Relaxed surfaces of Sc2S3 (P-1)

Miller indices refer to the conventional cell with roughly a = 6.5 Å, b = 6.5 Å, c = 12.0 Å, alpha = 84.9°, beta = 100.3°, gamma = 120.0°. A slab's termination, or an adsorbate's site, needn't be the most stable one. Unless it was free, the lattice is the bulk crystal's, which may come from another functional.

A (001) slab (12 S and 8 Sc atoms), relaxed in r2SCAN:
20
Lattice="6.3506 0 0 -3.119 5.6379 0 0 0 26.2728" pbc="T T F"
S -0.975 1.875 8.706
S 2.221 3.751 8.745
S -0.935 5.626 8.706
Sc 3.242 1.854 9.94
Sc 0.078 3.742 9.941
Sc -3.069 5.633 9.94
S 4.259 0.074 11.639
S 1.092 1.78 11.635
S -1.951 3.754 11.645
Sc -0.992 1.882 13.136
Sc -0.944 5.613 13.137
S 0.091 0.077 14.638
S 3.274 1.784 14.634
S 0.015 3.741 14.628
Sc 4.291 0.003 16.333
Sc 1.132 1.862 16.333
Sc -2.014 3.754 16.332
S 2.193 3.744 17.528
S -1.002 1.869 17.567
S -0.961 5.621 17.567

A (1-11) slab (36 S and 24 Sc atoms), relaxed in r2SCAN:
60
Lattice="6.4432 0 0 2.0215 14.0501 0 0 0 27.2774" pbc="T T F"
S 4.499 1.106 7.529
S 5.646 4.601 7.479
S 6.578 8.144 7.477
S 7.646 11.697 7.495
Sc 2.06 9.446 8.23
Sc 5.63 12.865 8.193
Sc 6.44 2.412 8.35
Sc 1.045 6.003 8.362
S 1.411 0.229 8.726
S 3.302 7.254 8.765
S 4.2 10.774 8.787
S 2.229 3.761 8.862
Sc 4.311 5.053 9.602
Sc 3.321 1.612 9.705
Sc 5.369 8.66 9.68
Sc 2.235 12.281 9.778
S 5.373 2.863 10.512
S 6.335 6.394 10.477
S 7.574 9.904 10.459
S 6.436 13.346 10.477
S 2.451 1.703 12.137
S 3.425 5.252 12.133
S 3.292 12.232 12.127
S 4.478 8.798 12.15
Sc 2.266 9.877 12.732
Sc 4.476 3.055 12.935
Sc 5.479 6.504 12.858
Sc 5.445 13.489 12.859
S 6.605 4.335 13.624
S 6.664 11.356 13.606
S 5.523 0.827 13.654
S 7.486 7.856 13.672
Sc 1.209 2.107 14.342
Sc 2.262 5.723 14.418
Sc 2.228 12.708 14.42
Sc 5.44 9.335 14.546
S 3.234 3.459 15.141
S 3.228 10.414 15.127
S 4.282 13.96 15.144
S 4.414 6.98 15.151
S 6.756 2.299 16.765
S 1.27 5.867 16.8
S 6.576 9.308 16.818
S 7.815 12.819 16.801
Sc 5.472 6.931 17.5
Sc 2.364 3.55 17.572
Sc 2.338 10.552 17.598
Sc 1.374 0.109 17.675
S 3.456 1.401 18.415
S 3.507 8.439 18.49
S 4.405 11.958 18.513
S 4.274 4.933 18.551
Sc 5.688 2.75 18.927
Sc 6.661 13.209 18.915
Sc 5.646 9.766 19.047
Sc 2.077 6.347 19.084
S 1.186 4.056 19.749
S 6.482 0.561 19.799
S 6.504 7.515 19.782
S 7.572 11.068 19.8

A (010) slab (24 S and 16 Sc atoms), relaxed in r2SCAN:
40
Lattice="6.4984 0 0 2.1996 11.8871 0 0 0 25.9202" pbc="T T F"
S 6.97 7.496 7.513
S 4.381 10.349 7.536
Sc 2.332 9.056 7.946
Sc 5.513 8.776 9.123
S 3.417 7.289 9.222
S 7.422 10.56 9.212
S 5.696 4.584 9.331
Sc 3.056 0.091 9.447
S 1.028 1.371 9.381
Sc 1.14 6.068 9.501
Sc 6.613 3.052 11.033
S 4.519 1.461 11.055
S 2.298 4.423 11.082
Sc 4.432 5.864 11.121
S 6.471 7.483 11.129
S 4.45 10.318 11.072
Sc 2.243 11.68 11.133
S 1.1 1.46 12.862
Sc 3.323 2.784 12.882
S 5.344 4.351 12.914
S 3.536 7.441 13.006
Sc 5.557 9.008 13.038
S 7.78 10.332 13.058
Sc 0.138 0.113 14.787
S 4.43 1.474 14.848
S 2.409 4.309 14.791
Sc 4.448 5.928 14.799
S 6.582 7.369 14.838
Sc 2.267 8.741 14.887
S 4.362 10.331 14.865
Sc 1.242 5.724 16.419
S 7.853 10.421 16.539
Sc 5.824 11.701 16.473
S 3.184 7.208 16.589
S 1.458 1.232 16.708
S 5.463 4.504 16.699
Sc 3.368 3.017 16.797
Sc 6.548 2.737 17.974
S 4.499 1.443 18.385
S 1.91 4.296 18.407

A (10-1) slab (24 S and 16 Sc atoms), relaxed in r2SCAN:
40
Lattice="6.3506 0 0 -2.0489 12.4733 0 0 0 24.8053" pbc="T T F"
S 1.021 5.038 7.415
S 2.221 11.086 7.668
Sc 4.296 9.991 8.28
S 5.436 1.887 8.473
S -0.095 8.335 8.473
Sc 1.969 6.647 8.818
Sc 3.407 0.752 8.974
S -0.771 11.777 9.235
Sc -0.016 4.035 9.338
S 4.165 5.456 9.409
Sc 1.152 10.109 9.796
S 3.196 8.688 10.001
S 2.036 2.564 10.134
Sc 0.041 1.037 10.736
Sc -1.06 7.343 10.703
S 1.011 5.85 10.92
S 2.159 12.13 11.061
Sc 3.166 4.411 11.512
S 5.326 3.103 11.803
S 0.023 9.349 11.976
S 4.166 6.542 12.829
S 0.912 0.314 13.003
Sc 1.023 11.48 13.293
S 2.03 3.76 13.744
S 3.178 10.041 13.885
Sc -0.153 2.38 14.069
Sc -1.102 8.548 14.102
S 4.202 0.854 14.671
S 0.993 7.203 14.804
Sc 3.037 5.782 15.009
S 0.024 10.435 15.396
Sc 4.206 11.856 15.467
S 4.96 4.114 15.571
Sc 2.831 2.666 15.831
Sc 2.22 9.244 15.987
S 0.802 1.531 16.332
S 4.284 7.556 16.332
Sc -0.107 5.9 16.525
S 1.968 4.805 17.137
S 3.168 10.853 17.39

A (10-2) slab (36 S and 24 Sc atoms), relaxed in r2SCAN:
60
Lattice="6.3506 0 0 1.0701 15.1657 0 0 0 27.4429" pbc="T T F"
S 4.414 6.188 7.414
S 5.381 2.454 7.766
Sc 6.26 4.77 8.243
S 5.291 14.157 8.156
Sc 5.623 8.153 8.291
S 6.231 10.564 8.413
S 1.265 6.878 8.485
Sc 3.369 1.36 8.579
S 2.029 3.521 9.023
Sc 7.214 12.882 9.002
S 1.185 0.006 9.243
Sc 3.168 5.778 9.659
S 3.037 11.763 9.978
Sc 6.418 2.133 10.12
S 4.179 8.182 10.26
Sc 4.175 13.957 10.442
S 5.309 4.567 10.522
Sc 5.193 10.5 10.723
S 4.17 1.137 10.925
S 6.287 12.762 11.26
S 0.946 9.447 11.866
S 2.151 5.868 12.108
Sc 2.061 11.705 12.345
S 0.979 2.471 12.506
Sc 3.05 8.204 12.567
Sc 6.277 4.885 12.835
S 3.11 14.029 12.793
S 4.169 10.415 13.073
Sc 3.113 1.249 13.265
S 5.082 7.003 13.615
S 4.275 3.501 13.828
Sc 6.244 9.255 14.178
S 5.188 0.089 14.37
Sc 3.08 5.619 14.608
S 0.966 11.641 14.65
Sc 6.307 2.3 14.876
S 2.028 8.033 14.937
Sc 2.016 13.965 15.098
S 0.855 4.636 15.335
S 2.061 1.057 15.577
S 4.141 12.908 16.183
S 5.188 9.367 16.518
Sc 4.164 0.004 16.72
S 4.048 5.937 16.921
Sc 6.253 11.713 17.001
S 5.178 2.322 17.183
Sc 2.94 8.371 17.323
S 1.04 13.907 17.464
Sc 6.189 4.726 17.784
S 1.822 10.498 18.2
S 0.978 6.984 18.42
Sc 3.213 12.788 18.44
Sc 5.988 9.144 18.864
S 1.741 3.626 18.958
S 4.196 15.106 19.03
Sc 3.734 2.351 19.152
Sc 3.097 5.734 19.2
S 5.137 11.512 19.287
S 3.976 8.05 19.677
S 4.943 4.316 20.029

A (-314) slab (72 S and 48 Sc atoms), relaxed in r2SCAN:
120
Lattice="15.0378 0 0 7.4192 15.0673 0 0 0 26.049" pbc="T T F"
S 10.958 11.439 7.353
S 6.032 9.172 7.728
S 12.774 6.993 7.851
S 18.908 12.182 7.883
Sc 11.783 9.324 8.014
S 14.334 10.287 8.011
S 17.424 8.607 8.115
Sc 16.842 10.893 8.13
S 8.331 4.766 8.253
Sc 7.254 6.981 8.304
S 9.559 8.043 8.259
S 4.983 5.903 8.373
Sc 14.968 7.923 8.626
S 3.867 2.32 8.81
Sc 10.659 5.77 8.775
Sc 6.108 11.294 8.927
Sc 6.051 3.743 9.039
S 15.997 5.77 9.044
S 11.784 3.5 9.231
Sc 1.992 3.691 9.307
S 7.165 1.48 9.462
Sc 4.49 8.176 9.466
S 9.436 14.181 9.511
Sc 10.723 12.082 9.65
Sc 12.775 1.243 9.811
S 15.248 2.06 9.759
S 10.431 0.107 9.95
S 21.107 13.787 9.987
S 8.35 11.025 10.138
S 13.115 13.132 10.135
Sc 15.369 14.328 10.058
S 16.367 11.938 10.307
Sc 18.758 12.86 10.352
S 11.699 9.804 10.456
Sc 14.051 10.823 10.565
Sc 2.622 1.037 10.746
S 7.019 7.618 10.699
Sc 9.331 8.742 10.739
S 19.774 10.499 10.838
S 15.037 8.457 11.072
S 10.495 6.353 11.207
S 5.859 4.133 11.505
Sc 16.204 6.183 11.526
Sc 8.146 13.219 11.515
S 3.599 7.049 11.605
Sc 11.588 4.052 11.671
S 2.297 3.714 11.825
Sc 7.01 1.901 11.919
S 13.969 4.96 11.881
S 9.337 2.85 12.065
S 4.636 0.901 12.212
S 12.631 1.706 12.187
Sc 14.997 2.687 12.295
Sc 10.338 0.538 12.487
S 10.528 12.551 12.463
S 15.33 14.661 12.463
Sc 5.935 6.418 12.578
Sc 12.807 13.568 12.68
S 1.051 0.444 12.758
S 18.781 13.314 12.948
S 13.993 11.292 13.101
S 9.265 9.095 13.291
Sc 19.967 11.039 13.369
Sc 4.381 3.122 13.471
Sc 15.017 9.001 13.562
S 17.444 9.946 13.586
S 7.208 12.056 13.586
Sc 10.358 6.852 13.754
S 5.681 8.639 13.837
S 12.724 7.834 13.862
S 16.018 6.689 13.984
Sc 18.345 7.638 14.13
S 11.386 4.579 14.168
S 8.02 5.826 14.224
S 6.718 2.49 14.444
Sc 13.766 5.488 14.378
Sc 9.15 3.356 14.523
S 4.458 5.407 14.544
Sc 9.59 11.388 14.534
S 14.86 3.187 14.841
S 10.318 1.082 14.977
S 12.999 14.108 15.211
Sc 0.986 0.797 15.31
S 3.298 1.922 15.35
Sc 7.695 8.503 15.303
Sc 18.723 13.784 15.484
S 21.075 14.802 15.593
Sc 14.016 11.747 15.697
S 16.407 12.669 15.742
S 19.659 11.474 15.914
S 9.386 13.582 15.911
Sc 17.405 10.279 15.991
S 14.924 9.433 16.099
S 11.667 10.82 16.062
Sc 12.58 8.297 16.238
S 10.106 7.479 16.29
Sc 7.013 12.524 16.399
S 8.301 10.426 16.538
Sc 5.827 1.364 16.583
S 18.19 8.06 16.587
Sc 8.325 5.849 16.742
S 13.57 6.039 16.818
S 9.357 3.77 17.005
Sc 4.266 5.797 17.01
Sc 11.628 13.313 17.122
S 6.45 7.22 17.239
Sc 14.696 3.769 17.274
Sc 10.387 1.616 17.423
Sc 3.063 2.558 17.745
S 5.333 3.637 17.676
S 0.757 1.496 17.79
S 17.023 4.773 17.796
S 7.93 0.933 17.934
Sc 15.932 13.713 17.919
Sc 13.572 0.216 18.035
S 18.44 14.319 18.038
S 12.581 2.547 18.198
S 13.866 12.425 18.166
S 4.285 0.368 18.321
S 6.778 13.168 18.696

A (111) slab (48 S and 32 Sc atoms), relaxed in r2SCAN:
80
Lattice="11.1178 0 0 -3.5123 12.614 0 0 0 27.2401" pbc="T T F"
S 3.671 8.059 7.328
S -0.252 8.175 7.698
S 7.534 8.217 7.686
S 0.233 4.765 8.017
Sc 9.329 6.25 8.185
Sc 1.801 6.811 8.196
S 3.506 4.738 8.739
S 7.33 4.759 8.703
Sc 5.371 8.725 8.844
S 3.714 1.316 9.018
Sc 1.669 3.033 9.223
Sc 5.44 3.167 9.152
Sc -1.98 9.257 9.204
S -0.203 1.389 9.613
S 7.1 1.238 9.679
Sc 5.59 12.317 10.132
S 3.724 10.48 10.162
Sc 1.674 12.224 10.151
S 7.149 10.384 10.404
S -1.888 7.128 10.571
S -0.066 10.385 10.612
S 1.872 7.305 10.683
S 5.316 7.211 10.812
Sc 7.27 5.555 11.086
Sc 3.522 5.396 11.175
S 1.66 3.733 11.65
S 5.462 3.768 11.56
S 8.947 3.687 11.773
Sc -0.193 2.034 12.031
Sc -0.061 8.066 12.09
Sc 3.574 8.684 12.068
Sc 7.164 1.958 12.162
S 9.072 0.245 12.505
S 5.223 0.309 12.557
S 1.41 0.147 12.727
Sc 7.258 10.921 12.984
Sc -0.156 11.2 13.04
S -1.912 9.334 13.437
S 1.602 9.364 13.547
S 3.448 6.264 13.56
S 7.282 6.164 13.693
S 5.435 9.264 13.68
S -0.322 6.194 13.803
Sc 9.04 4.327 14.2
Sc 1.626 4.607 14.256
S -0.132 2.767 14.513
S 7.172 2.605 14.683
S 3.323 2.669 14.735
Sc 5.232 0.956 15.078
Sc 1.471 0.88 15.209
Sc 5.309 6.844 15.172
Sc 8.944 7.461 15.15
S -0.064 11.841 15.467
S 7.223 11.795 15.59
S 3.422 11.76 15.68
Sc 5.361 10.132 16.065
Sc 1.614 9.972 16.154
S 3.567 8.317 16.428
S 8.95 5.143 16.628
S 7.011 8.223 16.558
S -0.347 8.399 16.669
S 1.734 5.144 16.837
Sc 3.294 3.211 17.108
Sc 7.21 3.303 17.09
S 5.159 5.047 17.078
S 1.481 1.525 17.627
S 5.295 1.676 17.561
Sc -0.254 6.27 18.036
Sc 7.215 12.495 18.017
Sc 3.443 12.361 18.088
S 8.681 1.598 18.223
Sc 3.513 6.803 18.396
S 1.554 10.769 18.537
S 5.377 10.79 18.501
Sc 7.083 8.717 19.044
Sc -0.445 9.278 19.055
S -2.467 10.762 19.223
S -1.982 7.353 19.542
S 1.349 7.311 19.554
S 5.212 7.469 19.912
